Relaxed structures from a DFT study of Si(OEt)4 adsorbed on bare α-quartz SiO2(0001), closed by siloxane bridges

They can include metastable forms and reference structures, such as a clean host or a free molecule. Learned potentials proposed many of the starting structures, and made any amorphous part.

A slab (C8H34O81Si36), relaxed in r2SCAN+rVV10 with the first 56 atoms held:
159
Lattice="12.8783 0 0 -6.4392 11.153 0 0 0 32" pbc="T T F"
O 4.898 0.035 5
H 0.004 0.703 5.009
O 0.299 1.628 5
H 8.283 2.296 5.009
O 8.578 3.221 5
H 3.683 3.89 5.009
O 3.978 4.815 5
H -0.916 5.483 5.009
O -0.621 6.408 5
H 7.363 7.076 5.009
O 7.658 8.001 5
H 2.764 8.669 5.009
O 3.058 9.595 5
H -1.836 10.263 5.009
H 6.634 0.006 5.192
H 2.035 1.599 5.192
H 10.314 3.192 5.192
H 5.714 4.786 5.192
H 1.115 6.379 5.192
H -3.485 7.972 5.192
H 4.794 9.565 5.192
O 7.541 0.274 5.441
O 2.942 1.867 5.441
O -1.658 3.46 5.441
O 6.621 5.053 5.441
O 2.022 6.647 5.441
O -2.578 8.24 5.441
O 5.701 9.833 5.441
Si 4.106 0.968 6.098
Si -0.493 2.562 6.098
Si 7.786 4.155 6.098
Si 3.187 5.748 6.098
Si -1.413 7.341 6.098
Si 6.866 8.935 6.098
Si 2.267 10.528 6.098
O 9.677 0.513 6.697
O 5.077 2.107 6.697
O 0.478 3.7 6.697
O 8.757 5.293 6.697
O 4.157 6.887 6.697
O -0.442 8.48 6.697
O -5.042 10.073 6.697
O -0.869 1.538 7.291
O 7.41 3.131 7.291
O 2.81 4.724 7.291
O -1.789 6.317 7.291
O 6.49 7.911 7.291
O 1.891 9.504 7.291
O -2.709 11.097 7.291
Si 10.744 0.739 7.89
Si 6.144 2.333 7.89
Si 1.545 3.926 7.89
Si -3.054 5.519 7.89
Si 5.224 7.113 7.89
Si 0.625 8.706 7.89
Si -3.974 10.299 7.89
O 1.956 2.474 8.448
O 6.538 0.879 8.457
O 10.226 4.067 8.456
O 5.625 5.66 8.456
O 1.021 7.252 8.457
O -3.572 8.847 8.458
O 4.705 10.443 8.464
O 10.152 1.577 9.133
O 5.555 3.168 9.135
O 0.952 4.758 9.134
O -3.642 6.353 9.135
O 4.634 7.949 9.133
O 0.031 9.539 9.133
O -4.566 11.134 9.132
Si 1.865 1.484 9.71
Si 10.14 3.076 9.717
Si 5.542 4.668 9.717
Si 0.938 6.259 9.717
Si -3.656 7.854 9.719
Si 4.622 9.448 9.727
Si 0.016 11.039 9.718
O 0.548 1.608 10.649
O 7.699 0.243 10.687
O 3.11 1.831 10.683
O 8.828 3.184 10.667
O -1.498 3.434 10.691
O 4.229 4.774 10.666
O 6.784 5.021 10.69
O -0.373 6.362 10.67
O 2.183 6.613 10.686
O 7.91 7.955 10.665
O -2.414 8.21 10.692
O 3.303 9.553 10.67
O 5.858 9.797 10.704
O -1.294 11.14 10.672
Si 7.826 0.313 12.301
Si 0.509 1.433 12.271
Si 3.231 1.913 12.297
Si 8.785 3.024 12.29
Si -1.368 3.503 12.305
Si 4.186 4.62 12.289
Si 6.912 5.096 12.305
Si -0.414 6.212 12.295
Si 2.312 6.693 12.3
Si 7.86 7.803 12.29
Si -2.293 8.283 12.307
Si 3.268 9.403 12.298
Si 5.991 9.877 12.327
Si -1.337 10.991 12.296
O 8.858 1.471 12.7
O 4.262 3.068 12.705
O -0.34 4.661 12.714
O 7.945 6.251 12.707
O 3.346 7.848 12.698
O -1.266 9.441 12.718
O -5.833 11.035 12.665
O -0.836 2.083 12.846
O 6.507 8.444 12.842
O 3.757 0.499 12.86
O 6.374 0.596 12.936
O 1.775 2.198 12.918
O 7.439 3.679 12.857
O 10.056 3.772 12.941
O 2.84 5.276 12.85
O 5.457 5.374 12.937
O -1.761 6.868 12.858
O 0.858 6.971 12.933
O -3.749 8.562 12.934
O 1.913 10.05 12.853
O 4.531 10.176 12.931
H 4.886 7.331 14.723
H 10.563 1.044 14.757
H -4.542 10.468 14.827
H 9.196 0.082 15.337
H 2.453 6.951 15.321
H 0.736 1.5 15.37
O 6.424 10.076 15.38
H 8.659 2.51 15.48
C 9.962 0.806 15.64
C 4.493 7.498 15.728
C -5.16 10.592 15.718
H 3.487 5.596 15.807
O 4.138 8.88 15.858
C 3.268 6.651 15.982
C 1.224 0.894 16.135
C 9.328 2.052 16.211
H 2.235 1.28 16.282
H 5.285 7.246 16.445
Si 5.184 9.984 16.433
H 10.092 2.781 16.485
H -4.734 9.98 16.519
O 10.798 0.213 16.637
H 2.924 6.769 17.011
H 0.67 1.015 17.067
H 8.747 1.809 17.102
O 5.836 9.603 17.872
H 3.245 9.034 18.564
C 5.186 9.792 19.13
H 4.345 7.81 19.219
H 4.853 10.832 19.21
C 4.017 8.847 19.312
H 5.944 9.619 19.896
H 3.574 8.982 20.301

A slab (C8H34O81Si36), relaxed in r2SCAN+rVV10 with the first 56 atoms held:
159
Lattice="12.8783 0 0 -6.4392 11.153 0 0 0 32" pbc="T T F"
O 4.898 0.035 5
H 0.004 0.703 5.009
O 0.299 1.628 5
H 8.283 2.296 5.009
O 8.578 3.221 5
H 3.683 3.89 5.009
O 3.978 4.815 5
H -0.916 5.483 5.009
O -0.621 6.408 5
H 7.363 7.076 5.009
O 7.658 8.001 5
H 2.764 8.669 5.009
O 3.058 9.595 5
H -1.836 10.263 5.009
H 6.634 0.006 5.192
H 2.035 1.599 5.192
H 10.314 3.192 5.192
H 5.714 4.786 5.192
H 1.115 6.379 5.192
H -3.485 7.972 5.192
H 4.794 9.565 5.192
O 7.541 0.274 5.441
O 2.942 1.867 5.441
O -1.658 3.46 5.441
O 6.621 5.053 5.441
O 2.022 6.647 5.441
O -2.578 8.24 5.441
O 5.701 9.833 5.441
Si 4.106 0.968 6.098
Si -0.493 2.562 6.098
Si 7.786 4.155 6.098
Si 3.187 5.748 6.098
Si -1.413 7.341 6.098
Si 6.866 8.935 6.098
Si 2.267 10.528 6.098
O 9.677 0.513 6.697
O 5.077 2.107 6.697
O 0.478 3.7 6.697
O 8.757 5.293 6.697
O 4.157 6.887 6.697
O -0.442 8.48 6.697
O -5.042 10.073 6.697
O -0.869 1.538 7.291
O 7.41 3.131 7.291
O 2.81 4.724 7.291
O -1.789 6.317 7.291
O 6.49 7.911 7.291
O 1.891 9.504 7.291
O -2.709 11.097 7.291
Si 10.744 0.739 7.89
Si 6.144 2.333 7.89
Si 1.545 3.926 7.89
Si -3.054 5.519 7.89
Si 5.224 7.113 7.89
Si 0.625 8.706 7.89
Si -3.974 10.299 7.89
O -3.585 8.84 8.443
O 6.544 0.881 8.457
O 1.942 2.472 8.457
O 10.223 4.066 8.459
O 5.629 5.661 8.456
O 1.022 7.255 8.461
O 4.706 10.44 8.459
O 10.148 1.573 9.132
O 5.556 3.168 9.135
O 0.959 4.763 9.135
O -3.644 6.352 9.135
O 4.636 7.947 9.135
O 0.036 9.543 9.134
O -4.562 11.131 9.137
Si 1.862 1.479 9.719
Si 10.138 3.072 9.719
Si 5.545 4.669 9.717
Si 0.941 6.263 9.726
Si -3.663 7.855 9.709
Si 4.623 9.447 9.72
Si 0.024 11.043 9.719
O 7.707 0.248 10.689
O 0.552 1.583 10.672
O 3.107 1.831 10.688
O 8.827 3.179 10.671
O -1.496 3.416 10.69
O 4.23 4.777 10.662
O 6.786 5.022 10.692
O -0.369 6.365 10.676
O 2.184 6.625 10.695
O 7.904 7.951 10.662
O -2.418 8.237 10.666
O 3.312 9.551 10.67
O 5.866 9.805 10.691
O -1.286 11.148 10.672
Si 7.834 0.32 12.303
Si 0.51 1.43 12.296
Si 3.237 1.91 12.302
Si 8.789 3.029 12.296
Si -1.362 3.502 12.305
Si 4.183 4.622 12.286
Si 6.91 5.099 12.307
Si -0.419 6.209 12.308
Si 2.303 6.694 12.313
Si 7.864 7.806 12.287
Si -2.292 8.288 12.281
Si 3.269 9.395 12.294
Si 5.991 9.877 12.306
Si -1.329 10.99 12.296
O 8.862 1.478 12.714
O 4.266 3.07 12.698
O -0.322 4.652 12.692
O 7.941 6.257 12.714
O 3.34 7.846 12.717
O -1.257 9.436 12.707
O -5.854 11.032 12.713
O 2.833 5.27 12.843
O -1.789 6.859 12.811
O 3.766 0.496 12.86
O 6.382 0.591 12.942
O -0.835 2.086 12.861
O 1.783 2.186 12.937
O 7.444 3.686 12.862
O 10.062 3.785 12.935
O 5.454 5.378 12.934
O 0.849 6.982 12.935
O 6.518 8.459 12.854
O -3.744 8.574 12.916
O 1.923 10.056 12.852
O 4.538 10.156 12.938
H 1.485 4.105 14.723
H 0.392 8.855 14.821
H -2.816 5.707 14.872
H 3.902 4.536 15.337
O -0.895 6.018 15.447
H -2.517 8.163 15.394
H 2.036 8.539 15.388
H 1.524 10.971 15.538
C 1.797 4.352 15.74
C 1.043 8.882 15.701
H 3.38 2.895 15.761
C -2.292 6.048 15.767
O 1.664 5.767 15.93
C 3.235 3.956 15.977
C -2.763 7.431 16.166
H -3.847 7.432 16.302
C 1.111 10.277 16.273
H 1.137 3.818 16.435
Si 0.283 6.408 16.501
H -2.485 5.332 16.572
H 0.116 10.625 16.556
O 0.535 7.998 16.701
H 3.521 4.139 17.014
H -2.298 7.753 17.099
H 1.748 10.296 17.159
O -0.184 5.821 17.942
H 2.449 6.125 18.639
C 0.366 6.219 19.198
H 1.799 4.613 19.292
H 0.346 7.311 19.272
C 1.776 5.7 19.386
H -0.298 5.815 19.965
H 2.149 5.969 20.376

A slab (C8H34O81Si36), relaxed in r2SCAN+rVV10 with the first 56 atoms held:
159
Lattice="12.8783 0 0 -6.4392 11.153 0 0 0 32" pbc="T T F"
O 4.898 0.035 5
H 0.004 0.703 5.009
O 0.299 1.628 5
H 8.283 2.296 5.009
O 8.578 3.221 5
H 3.683 3.89 5.009
O 3.978 4.815 5
H -0.916 5.483 5.009
O -0.621 6.408 5
H 7.363 7.076 5.009
O 7.658 8.001 5
H 2.764 8.669 5.009
O 3.058 9.595 5
H -1.836 10.263 5.009
H 6.634 0.006 5.192
H 2.035 1.599 5.192
H 10.314 3.192 5.192
H 5.714 4.786 5.192
H 1.115 6.379 5.192
H -3.485 7.972 5.192
H 4.794 9.565 5.192
O 7.541 0.274 5.441
O 2.942 1.867 5.441
O -1.658 3.46 5.441
O 6.621 5.053 5.441
O 2.022 6.647 5.441
O -2.578 8.24 5.441
O 5.701 9.833 5.441
Si 4.106 0.968 6.098
Si -0.493 2.562 6.098
Si 7.786 4.155 6.098
Si 3.187 5.748 6.098
Si -1.413 7.341 6.098
Si 6.866 8.935 6.098
Si 2.267 10.528 6.098
O 9.677 0.513 6.697
O 5.077 2.107 6.697
O 0.478 3.7 6.697
O 8.757 5.293 6.697
O 4.157 6.887 6.697
O -0.442 8.48 6.697
O -5.042 10.073 6.697
O -0.869 1.538 7.291
O 7.41 3.131 7.291
O 2.81 4.724 7.291
O -1.789 6.317 7.291
O 6.49 7.911 7.291
O 1.891 9.504 7.291
O -2.709 11.097 7.291
Si 10.744 0.739 7.89
Si 6.144 2.333 7.89
Si 1.545 3.926 7.89
Si -3.054 5.519 7.89
Si 5.224 7.113 7.89
Si 0.625 8.706 7.89
Si -3.974 10.299 7.89
O 4.703 10.436 8.445
O 6.544 0.88 8.456
O 1.949 2.476 8.461
O 10.227 4.065 8.454
O 5.624 5.662 8.461
O 1.023 7.253 8.456
O -3.58 8.847 8.461
O 10.157 1.571 9.137
O 5.558 3.169 9.136
O 0.948 4.759 9.131
O -3.646 6.353 9.133
O 4.632 7.947 9.134
O 0.036 9.541 9.135
O -4.562 11.137 9.133
Si 1.866 1.483 9.721
Si 10.145 3.074 9.716
Si 5.546 4.669 9.723
Si 0.938 6.259 9.716
Si -3.66 7.852 9.723
Si 4.621 9.45 9.71
Si 0.022 11.042 9.718
O 7.705 0.245 10.689
O 0.554 1.59 10.671
O 3.107 1.836 10.695
O 8.831 3.179 10.663
O -1.489 3.428 10.685
O 4.23 4.768 10.671
O 6.785 5.026 10.697
O -0.37 6.364 10.669
O 2.185 6.608 10.683
O 7.915 7.955 10.68
O -2.404 8.204 10.681
O 3.308 9.56 10.658
O 5.864 9.818 10.674
O -1.289 11.15 10.669
Si 7.833 0.319 12.304
Si 0.51 1.431 12.295
Si 3.235 1.91 12.31
Si 8.786 3.026 12.287
Si -1.364 3.504 12.3
Si 4.191 4.62 12.296
Si 6.915 5.103 12.315
Si -0.413 6.214 12.294
Si 2.314 6.689 12.296
Si 7.87 7.806 12.312
Si -2.283 8.287 12.296
Si 3.267 9.403 12.282
Si 5.992 9.878 12.288
Si -1.329 10.993 12.293
O 8.866 1.475 12.705
O 4.263 3.069 12.716
O -0.336 4.662 12.71
O 7.956 6.252 12.71
O 3.346 7.849 12.688
O -1.247 9.44 12.701
O -5.855 11.031 12.705
O 7.44 3.678 12.849
O 6.504 8.457 12.83
O 3.764 0.493 12.861
O 6.38 0.6 12.937
O -0.836 2.089 12.857
O 1.78 2.185 12.943
O 10.06 3.783 12.926
O 2.845 5.279 12.859
O 5.458 5.383 12.935
O -1.758 6.871 12.856
O 0.862 6.971 12.932
O -3.734 8.584 12.918
O 1.922 10.054 12.852
O 4.538 10.159 12.924
H 4.925 7.363 14.786
H 9.117 5.218 14.853
H -4.453 9.841 14.952
H 7.999 2.994 15.334
H 5.925 10.013 15.331
H 2.482 7.601 15.377
O 7.729 8.022 15.515
H 4.292 5.909 15.565
C 4.514 6.97 15.722
C 8.717 4.957 15.837
C -4.938 9.403 15.827
H 9.688 3.038 15.877
O 7.381 5.468 15.938
C 8.693 3.459 16.037
C 3.27 7.727 16.122
C 6.65 10.135 16.139
H 3.483 8.793 16.221
H 0.411 0.05 16.261
H 9.356 5.431 16.591
Si 7.085 6.945 16.552
H -4.246 9.474 16.672
O 5.483 7.085 16.766
H 8.367 3.209 17.047
H 2.896 7.362 17.08
H 6.195 9.764 17.058
O 7.778 7.215 17.997
H 6.772 4.75 18.654
C 7.251 6.77 19.248
H 8.407 4.953 19.304
H 6.206 7.085 19.332
C 7.368 5.269 19.408
H 7.824 7.285 20.022
H 7.012 4.966 20.394

The free adsorbate (C8H20O4Si), relaxed in r2SCAN+rVV10:
33
C8H20O4Si
Si 0.303 -0.112 -0.031
C -1.781 3.209 -0.536
C -1.274 1.852 -0.96
O -0.507 1.29 0.106
H -0.948 3.876 -0.309
H -2.404 3.122 0.355
H -2.377 3.658 -1.333
H -0.647 1.938 -1.856
H -2.105 1.18 -1.198
C -1.641 -3.346 -1.207
C -0.393 -2.559 -0.887
O -0.76 -1.214 -0.577
H -1.387 -4.378 -1.456
H -2.319 -3.353 -0.352
H -2.163 -2.903 -2.055
H 0.133 -3.003 -0.033
H 0.296 -2.556 -1.738
C 2.685 2.058 -1.126
C 2.785 0.571 -0.859
O 1.538 -0.088 -1.086
H 2.351 2.24 -2.149
H 1.976 2.528 -0.442
H 3.659 2.533 -0.992
H 3.506 0.107 -1.535
H 3.116 0.382 0.167
C -0.697 -1.459 2.921
C 0.236 -0.293 2.667
O 0.934 -0.439 1.43
H -0.143 -2.399 2.917
H -1.183 -1.349 3.892
H -1.471 -1.51 2.153
H -0.316 0.652 2.666
H 0.999 -0.236 3.447
